Relaxed structures from a DFT study of the aqueous cleavage of the Mo-O bond of MoO2(OH)-OMoO2OH (a cluster model of MoO3) by OH⁻; 3 further explicit waters, hydrolysis

They can include metastable forms and fragments. Learned potentials proposed many of the starting structures.

The reactants' complex (9 H, 2 Mo and 11 O atoms, charge -1, singlet), relaxed in B3LYP-D4 in a continuum of water:
22
pbc="F F F"
O -2.613 -0.139 0.782
Mo -2.514 0.713 -0.731
O -4.09 1.245 -1.197
O -1.876 -0.367 -1.957
O -1.373 2.211 -0.545
Mo 0.449 2.608 -0.185
O 0.88 2.03 1.402
O 1.466 1.833 -1.369
O 0.685 4.32 -0.257
O 2.105 -0.806 -0.919
O -0.67 -2.036 1.274
O 1.599 -0.565 1.799
O -0.076 -2.075 -1.198
H 2.182 -0.661 2.567
H 1.924 0.135 -1.163
H 2.11 -0.79 0.067
H -0.336 -2.156 -0.193
H 0.115 -1.532 1.6
H 1.364 0.395 1.75
H -1.396 -1.37 1.224
H -0.764 -1.43 -1.577
H 0.83 -1.562 -1.173

The products' complex (9 H, 2 Mo and 11 O atoms, charge -1, singlet), relaxed in B3LYP-D4 in a continuum of water:
22
pbc="F F F"
O -2.2 -0.313 -1.388
Mo -0.884 -0.384 -2.556
O -1.526 -0.227 -4.151
O -0.001 -2.037 -2.441
O 0.238 0.912 -2.236
Mo 1.585 -1.811 1.212
O 2.523 -2.865 2.207
O 1.699 -2.328 -0.455
O 2.271 -0.077 1.409
O -0.097 -1.863 1.716
O 1.132 1.917 0.071
O -1.009 2.058 1.718
O -1.982 -0.228 1.144
H 0.646 -2.173 -1.682
H 1.871 0.683 0.889
H -1.245 -0.898 1.377
H 1.694 2.685 -0.114
H 0.819 1.58 -0.811
H -1.599 2.788 1.472
H -0.226 2.128 1.112
H -2.087 -0.255 0.121
H -1.623 0.709 1.387
